Relaxed crystal structures

CuNi(TeO3)2 (P21/c), relaxed in r2SCAN:
{"group": "P2_1/c", "cell": {"a": 7.348, "b": 5.403, "c": 5.984, "beta": 89.39}, "sites": [["Cu", "2c", 0, 0.5, 0], ["Ni", "2d", 0.5, 0.5, 0], ["Te", "4e", 0.2499, 0.9928, -0.0083], ["O", "4e", 0.2508, 0.3429, 0.0493], ["O", "4e", 0.0626, 0.9021, 0.2002], ["O", "4e", 0.4409, 0.8625, 0.1827]]}

CuMn(TeO3)2 (P21/c), relaxed in r2SCAN:
{"group": "P2_1/c", "cell": {"a": 7.464, "b": 5.568, "c": 6.066, "beta": 89.94}, "sites": [["Cu", "2c", 0, 0.5, 0], ["Mn", "2d", 0.5, 0.5, 0], ["Te", "4e", 0.2417, 0.9957, 0.9981], ["O", "4e", 0.2474, 0.3363, 0.0483], ["O", "4e", 0.0583, 0.9072, 0.2011], ["O", "4e", 0.4304, 0.8772, 0.1872]]}

CuCo(TeO3)2 (P21/c), relaxed in r2SCAN:
{"group": "P2_1/c", "cell": {"a": 7.332, "b": 5.502, "c": 6.021, "beta": 89.5}, "sites": [["Cu", "2c", 0, 0.5, 0], ["Co", "2d", 0.5, 0.5, 0], ["Te", "4e", 0.2482, 0.9943, 0.9949], ["O", "4e", 0.2506, 0.3391, 0.0472], ["O", "4e", 0.0602, 0.9057, 0.2007], ["O", "4e", 0.4381, 0.8746, 0.1882]]}

CuNi(TeO3)2 (P21/m), relaxed in r2SCAN:
{"group": "P2_1/m", "cell": {"a": 6.014, "b": 7.332, "c": 5.42, "beta": 85.29}, "sites": [["Cu", "2c", 0, 0, 0.5], ["Ni", "2b", 0.5, 0, 0], ["Te", "2e", 0.9954, 0.25, 0.9977], ["Te", "2e", 0.4897, 0.25, 0.513], ["O", "2e", 0.0389, 0.25, 0.3492], ["O", "2e", 0.5577, 0.25, 0.1633], ["O", "4f", 0.2017, 0.0616, 0.8962], ["O", "4f", 0.6835, 0.0594, 0.6266]]}

CuNi(TeO3)2 (P21/m), relaxed in HSE06:
{"group": "P2_1/m", "cell": {"a": 5.997, "b": 7.355, "c": 5.463, "beta": 85.89}, "sites": [["Cu", "2c", 0, 0, 0.5], ["Ni", "2b", 0.5, 0, 0], ["Te", "2e", 0.9974, 0.25, 1.0006], ["Te", "2e", 0.4941, 0.25, 0.5107], ["O", "2e", 0.0414, 0.25, 0.346], ["O", "2e", 0.5591, 0.25, 0.1673], ["O", "4f", 0.1999, 0.0634, 0.8971], ["O", "4f", 0.6859, 0.0612, 0.6219]]}

CuNiTe2O8 (P21/c), relaxed in HSE06:
{"group": "P2_1/c", "cell": {"a": 10.264, "b": 4.672, "c": 5.529, "beta": 88.53}, "sites": [["Cu", "2a", 0, 0, 0], ["Ni", "2b", 0.5, 0, 0], ["Te", "4e", 0.2532, -0.0026, 0.699], ["O", "4e", 0.0924, 0.1798, 0.7354], ["O", "4e", 0.1796, 0.7452, 0.956], ["O", "4e", 0.4132, 0.8158, 0.7149], ["O", "4e", 0.3252, 0.2289, 0.9683]]}

CuNiTe2O8 (P21/c), relaxed in HSE06:
{"group": "P2_1/c", "cell": {"a": 12.105, "b": 4.716, "c": 5.518, "beta": 121.75}, "sites": [["Cu", "2a", 0, 0, 0], ["Ni", "2b", 0.5, 0, 0], ["Te", "4e", 0.254, -0.0024, 0.0213], ["O", "4e", 0.0911, 0.1678, 0.8385], ["O", "4e", 0.1837, 0.7181, 0.7114], ["O", "4e", 0.4155, 0.8253, 0.1987], ["O", "4e", 0.3233, 0.2852, 0.327]]}

CuNiTe2O8 (P21/c), relaxed in r2SCAN:
{"group": "P2_1/c", "cell": {"a": 10.219, "b": 4.662, "c": 5.555, "beta": 88.54}, "sites": [["Cu", "2a", 0, 0, 0], ["Ni", "2b", 0.5, 0, 0], ["Te", "4e", 0.2531, 0.9971, 0.6983], ["O", "4e", 0.091, 0.1853, 0.7366], ["O", "4e", 0.1766, 0.7452, 0.9557], ["O", "4e", 0.4144, 0.8096, 0.7172], ["O", "4e", 0.3279, 0.228, 0.9682]]}
